Relaxed structures from a DFT study of these cases:
- a 2-atom Zn cluster on bare TiN(111), ending in Ti
- a single Zn adatom on bare TiN(111), ending in Ti
- a 3-atom Zn cluster on bare TiN(111), ending in Ti
- a 4-atom Zn cluster on bare TiN(111), ending in Ti
- a 5-atom Zn cluster on bare TiN(111), ending in Ti
- a 6-atom Zn cluster on bare TiN(111), ending in Ti

They can include metastable forms and reference structures, such as a clean host or a free molecule. Learned potentials proposed many of the starting structures, and made any amorphous part.

A slab (N36O12Ti48Zn, net moment 5.4 μB), relaxed in PBEsol with the first 48 atoms held:
97
Lattice="10.3475 0 0 -5.1737 8.9612 0 0 0 26.7" pbc="T T F"
O 1.725 0 2
O 6.898 0 2
O -0.862 1.494 2
O 4.311 1.494 2
O 1.725 2.987 2
O 6.898 2.987 2
O -0.862 4.481 2
O 4.311 4.481 2
O -3.449 5.974 2
O 1.725 5.974 2
O -0.862 7.468 2
O 4.311 7.468 2
Ti 3.449 0 2.95
Ti 8.623 0 2.95
Ti 0.862 1.494 2.95
Ti 6.036 1.494 2.95
Ti -1.725 2.987 2.95
Ti 3.449 2.987 2.95
Ti 0.862 4.481 2.95
Ti 6.036 4.481 2.95
Ti -1.725 5.974 2.95
Ti 3.449 5.974 2.95
Ti -4.312 7.468 2.95
Ti 0.862 7.468 2.95
N 0 0 4.17
N 5.174 0 4.17
N 2.587 1.494 4.17
N 7.761 1.494 4.17
N 0 2.987 4.17
N 5.174 2.987 4.17
N -2.587 4.481 4.17
N 2.587 4.481 4.17
N 0 5.974 4.17
N 5.174 5.974 4.17
N -2.587 7.468 4.17
N 2.587 7.468 4.17
Ti 1.725 0 5.389
Ti 6.898 0 5.389
Ti -0.862 1.494 5.389
Ti 4.311 1.494 5.389
Ti 1.725 2.987 5.389
Ti 6.898 2.987 5.389
Ti -0.862 4.481 5.389
Ti 4.311 4.481 5.389
Ti -3.449 5.974 5.389
Ti 1.725 5.974 5.389
Ti -0.862 7.468 5.389
Ti 4.311 7.468 5.389
N 3.445 0 6.613
N 8.625 0.004 6.61
N 0.865 1.497 6.614
N 6.036 1.493 6.613
N -1.723 2.991 6.613
N 3.451 2.983 6.614
N 0.863 4.482 6.612
N 6.038 4.477 6.614
N -1.729 5.973 6.613
N 3.452 5.97 6.61
N 0.857 7.468 6.61
N 6.035 7.467 6.613
Ti 0.002 0.006 7.837
Ti 2.587 1.493 7.847
Ti 7.764 1.498 7.837
Ti 0.001 2.989 7.846
Ti 5.175 2.985 7.847
Ti -2.587 4.48 7.847
Ti 2.591 4.476 7.838
Ti -0.007 5.975 7.837
Ti 5.176 5.968 7.838
Ti -2.59 7.467 7.847
Ti 2.587 7.467 7.823
Ti -0.007 8.96 7.837
N 6.898 0 9.047
N 1.725 5.974 9.048
N 4.312 7.468 9.048
N -0.856 1.506 9.058
N 4.312 1.494 9.072
N 1.724 2.988 9.071
N 6.897 2.986 9.072
N -0.861 4.48 9.072
N 4.318 4.469 9.059
N -3.449 5.975 9.072
N -0.876 7.468 9.058
N -3.449 8.96 9.072
Ti 8.628 0.009 10.122
Ti 3.454 5.966 10.124
Ti 0.853 7.468 10.123
Ti 0.861 1.496 10.155
Ti 6.046 1.478 10.159
Ti -1.722 2.987 10.155
Ti 3.451 2.988 10.156
Ti 0.872 4.498 10.158
Ti 6.035 4.479 10.156
Ti -1.725 5.977 10.156
Ti 6.017 7.469 10.159
Ti -1.725 8.96 10.156
Zn 2.583 7.474 12.105

A slab (N36O12Ti48Zn, net moment 5.3 μB), relaxed in PBEsol with the first 48 atoms held:
97
Lattice="10.3475 0 0 -5.1737 8.9612 0 0 0 26.7" pbc="T T F"
O 1.725 0 2
O 6.898 0 2
O -0.862 1.494 2
O 4.311 1.494 2
O 1.725 2.987 2
O 6.898 2.987 2
O -0.862 4.481 2
O 4.311 4.481 2
O -3.449 5.974 2
O 1.725 5.974 2
O -0.862 7.468 2
O 4.311 7.468 2
Ti 3.449 0 2.95
Ti 8.623 0 2.95
Ti 0.862 1.494 2.95
Ti 6.036 1.494 2.95
Ti -1.725 2.987 2.95
Ti 3.449 2.987 2.95
Ti 0.862 4.481 2.95
Ti 6.036 4.481 2.95
Ti -1.725 5.974 2.95
Ti 3.449 5.974 2.95
Ti -4.312 7.468 2.95
Ti 0.862 7.468 2.95
N 0 0 4.17
N 5.174 0 4.17
N 2.587 1.494 4.17
N 7.761 1.494 4.17
N 0 2.987 4.17
N 5.174 2.987 4.17
N -2.587 4.481 4.17
N 2.587 4.481 4.17
N 0 5.974 4.17
N 5.174 5.974 4.17
N -2.587 7.468 4.17
N 2.587 7.468 4.17
Ti 1.725 0 5.389
Ti 6.898 0 5.389
Ti -0.862 1.494 5.389
Ti 4.311 1.494 5.389
Ti 1.725 2.987 5.389
Ti 6.898 2.987 5.389
Ti -0.862 4.481 5.389
Ti 4.311 4.481 5.389
Ti -3.449 5.974 5.389
Ti 1.725 5.974 5.389
Ti -0.862 7.468 5.389
Ti 4.311 7.468 5.389
N 8.624 0.002 6.613
N 0.86 1.494 6.613
N 6.039 1.489 6.612
N -1.724 2.985 6.613
N 3.448 2.986 6.609
N 0.857 4.481 6.612
N 6.038 4.481 6.609
N -1.724 5.976 6.613
N 3.448 5.976 6.609
N -4.309 7.473 6.612
N 0.86 7.468 6.613
N -1.723 8.96 6.613
Ti 5.175 0.002 7.847
Ti 2.585 1.491 7.838
Ti 7.758 1.492 7.847
Ti 0 2.989 7.847
Ti 5.177 2.981 7.831
Ti -2.584 4.48 7.838
Ti 2.58 4.481 7.832
Ti 0 5.972 7.847
Ti 5.177 5.98 7.831
Ti -2.589 7.469 7.847
Ti 2.585 7.47 7.838
Ti -5.172 8.96 7.847
N 4.311 4.481 9.035
N 6.895 0.005 9.069
N -0.862 1.494 9.069
N 4.316 1.484 9.062
N 1.714 2.986 9.062
N 6.905 2.978 9.062
N -0.857 4.481 9.069
N -3.443 5.983 9.062
N 1.714 5.975 9.063
N -0.862 7.468 9.069
N 4.316 7.478 9.062
N -3.452 8.956 9.069
Ti 3.447 2.984 10.118
Ti 6.04 4.481 10.118
Ti 3.447 5.978 10.118
Ti 3.443 0.001 10.155
Ti 8.617 0 10.155
Ti 0.866 1.489 10.155
Ti 6.03 1.504 10.158
Ti -1.723 2.992 10.155
Ti 0.874 4.481 10.158
Ti -1.722 5.969 10.155
Ti 0.866 7.472 10.155
Ti 6.03 7.458 10.158
Zn 4.313 4.483 12.117

A slab (N36O12Ti48Zn, net moment 7.1 μB), relaxed in r2SCAN+rVV10 with the first 48 atoms held:
97
Lattice="10.3475 0 0 -5.1737 8.9612 0 0 0 26.7" pbc="T T F"
O 1.725 0 2
O 6.898 0 2
O -0.862 1.494 2
O 4.311 1.494 2
O 1.725 2.987 2
O 6.898 2.987 2
O -0.862 4.481 2
O 4.311 4.481 2
O -3.449 5.974 2
O 1.725 5.974 2
O -0.862 7.468 2
O 4.311 7.468 2
Ti 3.449 0 2.95
Ti 8.623 0 2.95
Ti 0.862 1.494 2.95
Ti 6.036 1.494 2.95
Ti -1.725 2.987 2.95
Ti 3.449 2.987 2.95
Ti 0.862 4.481 2.95
Ti 6.036 4.481 2.95
Ti -1.725 5.974 2.95
Ti 3.449 5.974 2.95
Ti -4.312 7.468 2.95
Ti 0.862 7.468 2.95
N 0 0 4.17
N 5.174 0 4.17
N 2.587 1.494 4.17
N 7.761 1.494 4.17
N 0 2.987 4.17
N 5.174 2.987 4.17
N -2.587 4.481 4.17
N 2.587 4.481 4.17
N 0 5.974 4.17
N 5.174 5.974 4.17
N -2.587 7.468 4.17
N 2.587 7.468 4.17
Ti 1.725 0 5.389
Ti 6.898 0 5.389
Ti -0.862 1.494 5.389
Ti 4.311 1.494 5.389
Ti 1.725 2.987 5.389
Ti 6.898 2.987 5.389
Ti -0.862 4.481 5.389
Ti 4.311 4.481 5.389
Ti -3.449 5.974 5.389
Ti 1.725 5.974 5.389
Ti -0.862 7.468 5.389
Ti 4.311 7.468 5.389
N 3.446 0.002 6.63
N 8.625 0.004 6.625
N 0.865 1.496 6.63
N 6.036 1.494 6.629
N -1.724 2.991 6.63
N 3.45 2.984 6.63
N 0.862 4.481 6.629
N 6.039 4.479 6.63
N -1.728 5.973 6.63
N 3.451 5.971 6.625
N -4.311 7.468 6.628
N 0.859 7.468 6.625
Ti 2.587 7.468 7.847
Ti 0.001 0.003 7.864
Ti 5.171 0 7.864
Ti 2.587 1.494 7.875
Ti 7.763 1.496 7.864
Ti -0.001 2.986 7.873
Ti 5.173 2.989 7.872
Ti -2.587 4.481 7.875
Ti 2.589 4.478 7.864
Ti -0.003 5.975 7.864
Ti 5.175 5.971 7.864
Ti -2.585 7.468 7.873
N 6.898 0 9.076
N -0.858 1.502 9.076
N 4.312 1.496 9.092
N 1.723 2.986 9.092
N 6.896 2.988 9.092
N -0.862 4.479 9.092
N 4.316 4.473 9.076
N -3.448 5.975 9.092
N 1.724 5.974 9.075
N -0.872 7.468 9.076
N 4.312 7.468 9.075
N -3.448 8.96 9.092
Ti 8.629 0.011 10.179
Ti 0.855 1.491 10.219
Ti 6.044 1.481 10.221
Ti 3.451 2.995 10.219
Ti 8.624 2.98 10.219
Ti 0.87 4.494 10.221
Ti 6.029 4.483 10.219
Ti -1.719 5.979 10.219
Ti 3.455 5.964 10.179
Ti 0.85 7.468 10.179
Ti 6.021 7.468 10.22
Ti -1.719 8.956 10.219
Zn 2.585 7.47 12.157

A slab (N36O12Ti48Zn, net moment 6.3 μB), relaxed in RPBE with the first 48 atoms held:
97
Lattice="10.3475 0 0 -5.1737 8.9612 0 0 0 26.7" pbc="T T F"
O 1.725 0 2
O 6.898 0 2
O -0.862 1.494 2
O 4.311 1.494 2
O 1.725 2.987 2
O 6.898 2.987 2
O -0.862 4.481 2
O 4.311 4.481 2
O -3.449 5.974 2
O 1.725 5.974 2
O -0.862 7.468 2
O 4.311 7.468 2
Ti 3.449 0 2.95
Ti 8.623 0 2.95
Ti 0.862 1.494 2.95
Ti 6.036 1.494 2.95
Ti -1.725 2.987 2.95
Ti 3.449 2.987 2.95
Ti 0.862 4.481 2.95
Ti 6.036 4.481 2.95
Ti -1.725 5.974 2.95
Ti 3.449 5.974 2.95
Ti -4.312 7.468 2.95
Ti 0.862 7.468 2.95
N 0 0 4.17
N 5.174 0 4.17
N 2.587 1.494 4.17
N 7.761 1.494 4.17
N 0 2.987 4.17
N 5.174 2.987 4.17
N -2.587 4.481 4.17
N 2.587 4.481 4.17
N 0 5.974 4.17
N 5.174 5.974 4.17
N -2.587 7.468 4.17
N 2.587 7.468 4.17
Ti 1.725 0 5.389
Ti 6.898 0 5.389
Ti -0.862 1.494 5.389
Ti 4.311 1.494 5.389
Ti 1.725 2.987 5.389
Ti 6.898 2.987 5.389
Ti -0.862 4.481 5.389
Ti 4.311 4.481 5.389
Ti -3.449 5.974 5.389
Ti 1.725 5.974 5.389
Ti -0.862 7.468 5.389
Ti 4.311 7.468 5.389
N 3.446 0.001 6.663
N 8.625 0.003 6.658
N 0.865 1.496 6.663
N 6.036 1.494 6.662
N -1.724 2.99 6.663
N 3.45 2.984 6.663
N 0.862 4.481 6.662
N 6.038 4.478 6.663
N -1.728 5.974 6.663
N 3.451 5.971 6.658
N -4.311 7.468 6.661
N 0.858 7.468 6.658
Ti 0.001 0.003 7.918
Ti 5.171 -0.001 7.918
Ti 2.587 1.494 7.929
Ti 7.763 1.496 7.918
Ti 0 2.987 7.926
Ti 5.174 2.987 7.926
Ti -2.587 4.481 7.929
Ti 2.589 4.479 7.918
Ti -0.003 5.975 7.918
Ti 5.174 5.971 7.918
Ti -2.587 7.468 7.926
Ti 2.587 7.468 7.903
N 6.898 0.001 9.154
N -0.857 1.502 9.159
N 4.312 1.495 9.172
N 1.723 2.987 9.172
N 6.897 2.987 9.172
N -0.862 4.479 9.172
N 4.316 4.473 9.159
N -3.448 5.975 9.172
N 1.724 5.974 9.154
N -0.872 7.468 9.159
N 4.312 7.468 9.154
N -3.448 8.96 9.172
Ti 8.628 0.01 10.277
Ti 0.859 1.493 10.309
Ti 6.043 1.482 10.312
Ti -1.724 2.984 10.309
Ti 3.45 2.99 10.31
Ti 0.869 4.493 10.312
Ti 6.033 4.481 10.31
Ti -1.723 5.977 10.309
Ti 3.454 5.965 10.278
Ti 0.851 7.468 10.277
Ti 6.022 7.468 10.312
Ti -1.722 8.959 10.309
Zn 2.583 7.471 12.356

A slab (N36O12Ti48Zn2, net moment 2.7 μB), relaxed in PBEsol with the first 48 atoms held:
98
Lattice="10.3475 0 0 -5.1737 8.9612 0 0 0 26.7" pbc="T T F"
O 1.725 0 2
O 6.898 0 2
O -0.862 1.494 2
O 4.311 1.494 2
O 1.725 2.987 2
O 6.898 2.987 2
O -0.862 4.481 2
O 4.311 4.481 2
O -3.449 5.974 2
O 1.725 5.974 2
O -0.862 7.468 2
O 4.311 7.468 2
Ti 3.449 0 2.95
Ti 8.623 0 2.95
Ti 0.862 1.494 2.95
Ti 6.036 1.494 2.95
Ti -1.725 2.987 2.95
Ti 3.449 2.987 2.95
Ti 0.862 4.481 2.95
Ti 6.036 4.481 2.95
Ti -1.725 5.974 2.95
Ti 3.449 5.974 2.95
Ti -4.312 7.468 2.95
Ti 0.862 7.468 2.95
N 0 0 4.17
N 5.174 0 4.17
N 2.587 1.494 4.17
N 7.761 1.494 4.17
N 0 2.987 4.17
N 5.174 2.987 4.17
N -2.587 4.481 4.17
N 2.587 4.481 4.17
N 0 5.974 4.17
N 5.174 5.974 4.17
N -2.587 7.468 4.17
N 2.587 7.468 4.17
Ti 1.725 0 5.389
Ti 6.898 0 5.389
Ti -0.862 1.494 5.389
Ti 4.311 1.494 5.389
Ti 1.725 2.987 5.389
Ti 6.898 2.987 5.389
Ti -0.862 4.481 5.389
Ti 4.311 4.481 5.389
Ti -3.449 5.974 5.389
Ti 1.725 5.974 5.389
Ti -0.862 7.468 5.389
Ti 4.311 7.468 5.389
N 3.447 0.001 6.613
N 8.625 0.003 6.606
N 0.867 1.498 6.609
N 6.033 1.495 6.611
N -1.723 2.993 6.609
N 3.453 2.986 6.613
N 0.867 4.488 6.611
N 6.038 4.48 6.613
N -1.727 5.977 6.613
N 3.453 5.971 6.609
N -4.309 7.466 6.611
N 0.858 7.47 6.609
Ti 5.167 0.001 7.84
Ti 2.588 1.494 7.842
Ti 7.757 1.498 7.828
Ti 0.008 3.001 7.831
Ti 5.177 2.985 7.849
Ti -2.587 4.482 7.841
Ti 2.589 4.476 7.841
Ti -0.005 5.973 7.841
Ti 5.177 5.969 7.84
Ti -2.591 7.47 7.849
Ti 2.587 7.467 7.82
Ti -5.168 8.96 7.829
N 6.889 0.002 9.046
N -0.852 1.511 9.012
N 4.317 7.461 9.045
N 4.321 1.495 9.073
N 1.73 2.996 9.069
N 6.896 2.986 9.071
N -0.857 4.49 9.069
N 4.317 4.472 9.066
N -3.452 5.983 9.072
N 1.724 5.974 9.052
N -0.873 7.469 9.066
N -3.449 8.959 9.071
Ti 3.449 0.008 10.15
Ti 8.631 0.014 10.101
Ti 0.855 1.509 10.131
Ti -1.707 2.989 10.13
Ti 6.043 4.485 10.15
Ti 3.452 5.977 10.132
Ti 0.864 7.472 10.132
Ti 6.059 1.484 10.165
Ti 3.457 2.987 10.151
Ti 0.871 4.495 10.164
Ti -1.729 5.981 10.151
Ti 6.016 7.483 10.165
Zn 2.7 7.663 12.125
Zn 9.356 1.28 12.157

A slab (N36O12Ti48Zn2, net moment 4.1 μB), relaxed in PBEsol with the first 48 atoms held:
98
Lattice="10.3475 0 0 -5.1737 8.9612 0 0 0 26.7" pbc="T T F"
O 1.725 0 2
O 6.898 0 2
O -0.862 1.494 2
O 4.311 1.494 2
O 1.725 2.987 2
O 6.898 2.987 2
O -0.862 4.481 2
O 4.311 4.481 2
O -3.449 5.974 2
O 1.725 5.974 2
O -0.862 7.468 2
O 4.311 7.468 2
Ti 3.449 0 2.95
Ti 8.623 0 2.95
Ti 0.862 1.494 2.95
Ti 6.036 1.494 2.95
Ti -1.725 2.987 2.95
Ti 3.449 2.987 2.95
Ti 0.862 4.481 2.95
Ti 6.036 4.481 2.95
Ti -1.725 5.974 2.95
Ti 3.449 5.974 2.95
Ti -4.312 7.468 2.95
Ti 0.862 7.468 2.95
N 0 0 4.17
N 5.174 0 4.17
N 2.587 1.494 4.17
N 7.761 1.494 4.17
N 0 2.987 4.17
N 5.174 2.987 4.17
N -2.587 4.481 4.17
N 2.587 4.481 4.17
N 0 5.974 4.17
N 5.174 5.974 4.17
N -2.587 7.468 4.17
N 2.587 7.468 4.17
Ti 1.725 0 5.389
Ti 6.898 0 5.389
Ti -0.862 1.494 5.389
Ti 4.311 1.494 5.389
Ti 1.725 2.987 5.389
Ti 6.898 2.987 5.389
Ti -0.862 4.481 5.389
Ti 4.311 4.481 5.389
Ti -3.449 5.974 5.389
Ti 1.725 5.974 5.389
Ti -0.862 7.468 5.389
Ti 4.311 7.468 5.389
N 3.444 0 6.613
N 8.621 0.003 6.608
N 0.865 1.498 6.611
N 6.034 1.493 6.614
N -1.723 2.989 6.614
N 3.453 2.986 6.614
N 0.865 4.485 6.613
N 6.039 4.476 6.615
N -1.726 5.971 6.614
N 3.452 5.973 6.61
N 0.857 7.468 6.611
N 6.036 7.465 6.61
Ti 10.345 -0.001 7.827
Ti 2.588 1.499 7.84
Ti 7.759 1.497 7.839
Ti 0.008 2.996 7.84
Ti 2.592 4.478 7.842
Ti -0.006 5.976 7.84
Ti 5.178 5.967 7.837
Ti -2.587 7.462 7.842
Ti 2.589 7.47 7.827
Ti -0.012 8.959 7.84
Ti 5.175 2.984 7.85
Ti -2.585 4.478 7.85
N 6.889 0.001 9.042
N -0.859 1.502 9.042
N 4.313 7.466 9.049
N 4.313 1.491 9.078
N 1.733 3.002 9.068
N 6.901 2.983 9.079
N -0.86 4.478 9.078
N 4.316 4.473 9.066
N -3.445 5.967 9.066
N 1.727 5.975 9.055
N -0.879 7.468 9.068
N -3.451 8.959 9.055
Ti 8.617 0.011 10.137
Ti 0.856 1.496 10.127
Ti 3.454 5.982 10.145
Ti 0.863 7.474 10.127
Ti 6.027 7.467 10.145
Ti 6.044 1.475 10.165
Ti -1.712 2.972 10.165
Ti 3.451 2.989 10.155
Ti 0.877 4.497 10.16
Ti 6.038 4.479 10.155
Ti -1.727 5.973 10.155
Ti -1.746 8.957 10.16
Zn 10.2 0.063 12.141
Zn 2.607 7.626 12.141

A slab (N36O12Ti48Zn2, net moment 4.1 μB), relaxed in PBEsol with the first 48 atoms held:
98
Lattice="10.3475 0 0 -5.1737 8.9612 0 0 0 26.7" pbc="T T F"
O 1.725 0 2
O 6.898 0 2
O -0.862 1.494 2
O 4.311 1.494 2
O 1.725 2.987 2
O 6.898 2.987 2
O -0.862 4.481 2
O 4.311 4.481 2
O -3.449 5.974 2
O 1.725 5.974 2
O -0.862 7.468 2
O 4.311 7.468 2
Ti 3.449 0 2.95
Ti 8.623 0 2.95
Ti 0.862 1.494 2.95
Ti 6.036 1.494 2.95
Ti -1.725 2.987 2.95
Ti 3.449 2.987 2.95
Ti 0.862 4.481 2.95
Ti 6.036 4.481 2.95
Ti -1.725 5.974 2.95
Ti 3.449 5.974 2.95
Ti -4.312 7.468 2.95
Ti 0.862 7.468 2.95
N 0 0 4.17
N 5.174 0 4.17
N 2.587 1.494 4.17
N 7.761 1.494 4.17
N 0 2.987 4.17
N 5.174 2.987 4.17
N -2.587 4.481 4.17
N 2.587 4.481 4.17
N 0 5.974 4.17
N 5.174 5.974 4.17
N -2.587 7.468 4.17
N 2.587 7.468 4.17
Ti 1.725 0 5.389
Ti 6.898 0 5.389
Ti -0.862 1.494 5.389
Ti 4.311 1.494 5.389
Ti 1.725 2.987 5.389
Ti 6.898 2.987 5.389
Ti -0.862 4.481 5.389
Ti 4.311 4.481 5.389
Ti -3.449 5.974 5.389
Ti 1.725 5.974 5.389
Ti -0.862 7.468 5.389
Ti 4.311 7.468 5.389
N 8.617 0 6.609
N 0.863 1.495 6.606
N 6.032 1.491 6.615
N 3.452 2.989 6.61
N 8.619 2.986 6.612
N 0.862 4.484 6.61
N 6.038 4.477 6.615
N -1.725 5.97 6.615
N 3.453 5.981 6.611
N -4.309 7.463 6.609
N 0.858 7.467 6.615
N -1.724 8.957 6.612
Ti 2.592 1.49 7.831
Ti 7.752 1.49 7.842
Ti -0.005 2.99 7.831
Ti 5.173 2.985 7.844
Ti 2.595 4.495 7.832
Ti -0.002 5.973 7.844
Ti 5.176 5.969 7.841
Ti -2.586 7.458 7.842
Ti 2.581 7.467 7.842
Ti 5.172 8.959 7.823
Ti 7.762 4.474 7.851
Ti -0.007 8.959 7.851
N 9.474 1.491 9.046
N 1.733 3.002 9.011
N -3.446 8.95 9.046
N 4.31 1.487 9.075
N 6.905 2.985 9.076
N -0.867 4.476 9.075
N 4.314 4.487 9.071
N 1.728 5.98 9.071
N 6.903 5.96 9.067
N -0.868 7.473 9.076
N 4.31 7.465 9.055
N 1.71 8.958 9.067
Ti 8.623 -0.001 10.136
Ti 0.868 1.504 10.104
Ti 3.434 2.998 10.134
Ti 0.879 4.473 10.135
Ti -4.312 7.467 10.135
Ti 3.425 0.009 10.17
Ti 6.034 1.494 10.158
Ti -1.705 2.97 10.17
Ti 6.038 4.476 10.156
Ti -1.723 5.973 10.158
Ti 3.454 5.983 10.167
Ti 0.858 7.467 10.156
Zn 0.132 0.227 12.134
Zn 1.569 2.712 12.17

A slab (N36O12Ti48Zn2, net moment 4.1 μB), relaxed in PBEsol with the first 48 atoms held:
98
Lattice="10.3475 0 0 -5.1737 8.9612 0 0 0 26.7" pbc="T T F"
O 1.725 0 2
O 6.898 0 2
O -0.862 1.494 2
O 4.311 1.494 2
O 1.725 2.987 2
O 6.898 2.987 2
O -0.862 4.481 2
O 4.311 4.481 2
O -3.449 5.974 2
O 1.725 5.974 2
O -0.862 7.468 2
O 4.311 7.468 2
Ti 3.449 0 2.95
Ti 8.623 0 2.95
Ti 0.862 1.494 2.95
Ti 6.036 1.494 2.95
Ti -1.725 2.987 2.95
Ti 3.449 2.987 2.95
Ti 0.862 4.481 2.95
Ti 6.036 4.481 2.95
Ti -1.725 5.974 2.95
Ti 3.449 5.974 2.95
Ti -4.312 7.468 2.95
Ti 0.862 7.468 2.95
N 0 0 4.17
N 5.174 0 4.17
N 2.587 1.494 4.17
N 7.761 1.494 4.17
N 0 2.987 4.17
N 5.174 2.987 4.17
N -2.587 4.481 4.17
N 2.587 4.481 4.17
N 0 5.974 4.17
N 5.174 5.974 4.17
N -2.587 7.468 4.17
N 2.587 7.468 4.17
Ti 1.725 0 5.389
Ti 6.898 0 5.389
Ti -0.862 1.494 5.389
Ti 4.311 1.494 5.389
Ti 1.725 2.987 5.389
Ti 6.898 2.987 5.389
Ti -0.862 4.481 5.389
Ti 4.311 4.481 5.389
Ti -3.449 5.974 5.389
Ti 1.725 5.974 5.389
Ti -0.862 7.468 5.389
Ti 4.311 7.468 5.389
N 0.856 1.494 6.611
N 6.034 1.494 6.606
N -1.722 2.993 6.609
N 3.446 2.989 6.61
N 0.865 4.484 6.615
N 6.039 4.484 6.612
N -1.721 5.976 6.615
N 3.453 5.972 6.615
N -4.31 7.465 6.615
N 0.865 7.465 6.612
N -1.728 8.96 6.61
N 3.452 8.956 6.609
Ti 2.57 1.494 7.832
Ti 7.763 1.494 7.822
Ti 0.004 2.992 7.842
Ti 5.173 2.993 7.832
Ti -2.58 4.487 7.842
Ti 2.588 4.482 7.845
Ti -2.586 7.467 7.844
Ti 2.594 7.462 7.842
Ti -5.17 8.958 7.842
Ti 0 8.956 7.831
Ti 0.004 5.979 7.851
Ti 5.177 5.97 7.852
N 4.294 1.494 9.01
N 6.906 2.996 9.045
N 1.732 8.953 9.046
N 1.717 0.001 9.072
N -0.859 1.494 9.055
N 1.719 2.986 9.073
N -0.853 4.492 9.067
N 4.317 4.481 9.076
N 1.723 5.981 9.076
N 6.897 5.968 9.076
N -0.856 7.466 9.074
N 4.321 7.458 9.067
Ti 3.448 0.019 10.133
Ti 8.623 0.001 10.135
Ti 6.024 1.495 10.104
Ti -1.724 2.987 10.134
Ti 3.45 2.967 10.137
Ti 0.852 1.494 10.169
Ti 0.866 4.484 10.156
Ti 6.042 4.456 10.168
Ti -1.723 5.976 10.157
Ti 3.451 5.972 10.157
Ti -4.308 7.464 10.155
Ti 0.867 7.493 10.169
Zn 7.497 1.5 12.135
Zn 4.625 1.473 12.171

A slab (N36O12Ti48Zn2, net moment 5.3 μB), relaxed in PBEsol with the first 48 atoms held:
98
Lattice="10.3475 0 0 -5.1737 8.9612 0 0 0 26.7" pbc="T T F"
O 1.725 0 2
O 6.898 0 2
O -0.862 1.494 2
O 4.311 1.494 2
O 1.725 2.987 2
O 6.898 2.987 2
O -0.862 4.481 2
O 4.311 4.481 2
O -3.449 5.974 2
O 1.725 5.974 2
O -0.862 7.468 2
O 4.311 7.468 2
Ti 3.449 0 2.95
Ti 8.623 0 2.95
Ti 0.862 1.494 2.95
Ti 6.036 1.494 2.95
Ti -1.725 2.987 2.95
Ti 3.449 2.987 2.95
Ti 0.862 4.481 2.95
Ti 6.036 4.481 2.95
Ti -1.725 5.974 2.95
Ti 3.449 5.974 2.95
Ti -4.312 7.468 2.95
Ti 0.862 7.468 2.95
N 0 0 4.17
N 5.174 0 4.17
N 2.587 1.494 4.17
N 7.761 1.494 4.17
N 0 2.987 4.17
N 5.174 2.987 4.17
N -2.587 4.481 4.17
N 2.587 4.481 4.17
N 0 5.974 4.17
N 5.174 5.974 4.17
N -2.587 7.468 4.17
N 2.587 7.468 4.17
Ti 1.725 0 5.389
Ti 6.898 0 5.389
Ti -0.862 1.494 5.389
Ti 4.311 1.494 5.389
Ti 1.725 2.987 5.389
Ti 6.898 2.987 5.389
Ti -0.862 4.481 5.389
Ti 4.311 4.481 5.389
Ti -3.449 5.974 5.389
Ti 1.725 5.974 5.389
Ti -0.862 7.468 5.389
Ti 4.311 7.468 5.389
N 3.445 0.001 6.613
N 8.626 0.005 6.609
N 0.865 1.498 6.613
N 6.037 1.493 6.612
N -1.722 2.992 6.613
N 3.452 2.984 6.613
N 0.863 4.482 6.612
N 6.039 4.478 6.613
N -1.729 5.975 6.613
N 3.452 5.971 6.61
N -4.312 7.469 6.612
N 0.858 7.469 6.609
Ti 0.003 0.008 7.836
Ti 5.167 -0.001 7.836
Ti 2.587 1.495 7.846
Ti 7.766 1.5 7.836
Ti 0.003 2.99 7.846
Ti 5.176 2.984 7.844
Ti -2.587 4.482 7.846
Ti 2.592 4.476 7.836
Ti -0.007 5.977 7.836
Ti 5.177 5.968 7.836
Ti -2.589 7.468 7.845
Ti 2.587 7.469 7.827
N 6.899 0.003 9.046
N 1.724 5.974 9.046
N 4.314 7.47 9.046
N 1.724 0 9.072
N -0.855 1.508 9.059
N 4.314 1.495 9.073
N 1.725 2.991 9.073
N 6.899 2.987 9.072
N -0.86 4.483 9.071
N 4.32 4.467 9.056
N -3.45 5.977 9.072
N -0.877 7.469 9.059
Ti 8.627 0.007 10.127
Ti 3.454 5.97 10.12
Ti 0.858 7.47 10.126
Ti 3.448 -0.001 10.153
Ti 0.862 1.498 10.153
Ti 6.049 1.476 10.157
Ti -1.72 2.99 10.153
Ti 3.455 2.99 10.153
Ti 0.873 4.501 10.158
Ti 6.035 4.48 10.153
Ti -1.726 5.979 10.153
Ti 6.016 7.47 10.158
Zn 2.598 7.439 12.124
Zn 2.611 7.827 14.545
